Relaxed surfaces of Ti3ZnO (Cmcm)

Miller indices refer to the conventional cell with roughly a = 3.1 Å, b = 10.5 Å, c = 8.3 Å. A slab's termination, or an adsorbate's site, needn't be the most stable one. Unless it was free, the lattice is the bulk crystal's, which may come from another functional.

A (130) slab with N added as an adsorbate (NO8Ti24Zn8), relaxed in RPBE with the first 20 atoms held:
41
Lattice="7.0709 0 0 0 8.4765 0 0 0 22.8673" pbc="T T F"
Zn 1.926 6.357 6.123
O 4.981 0.05 6.523
O 4.981 4.188 6.523
Ti 6.982 4.539 6.574
Ti 4.628 6.357 6.58
Ti 6.982 8.176 6.574
Ti 2.994 0.352 7.039
Zn 0.936 2.119 6.953
Ti 2.994 3.887 7.039
Ti 5.267 2.119 7.096
Zn 7.01 6.357 8.472
Ti 4.998 4.54 8.716
Ti 2.693 6.357 8.741
Ti 4.998 8.175 8.716
O 2.934 0.024 9.075
O 2.934 4.214 9.075
Ti 0.87 0.367 9.189
Ti 0.87 3.872 9.189
Ti 3.295 2.119 9.285
Zn 5.937 2.119 9.657
Zn 5.048 6.357 10.742
Ti 3.017 4.585 11.144
Ti 3.017 8.13 11.144
Ti 0.653 6.357 11.236
O 0.923 4.243 11.295
O 0.923 8.472 11.295
Ti 5.898 0.314 11.626
Ti 1.155 2.119 11.609
Ti 5.898 3.924 11.626
Zn 3.888 2.119 11.875
Ti 0.899 4.45 13.344
Ti 0.899 8.264 13.344
N 0.62 6.357 13.445
Zn 2.959 6.357 13.372
Ti 5.722 6.357 13.357
O 5.883 0.041 13.823
Ti 3.894 0.35 13.791
Ti 6.277 2.119 13.808
Ti 3.894 3.888 13.791
O 5.883 4.197 13.823
Zn 1.926 2.119 14.381
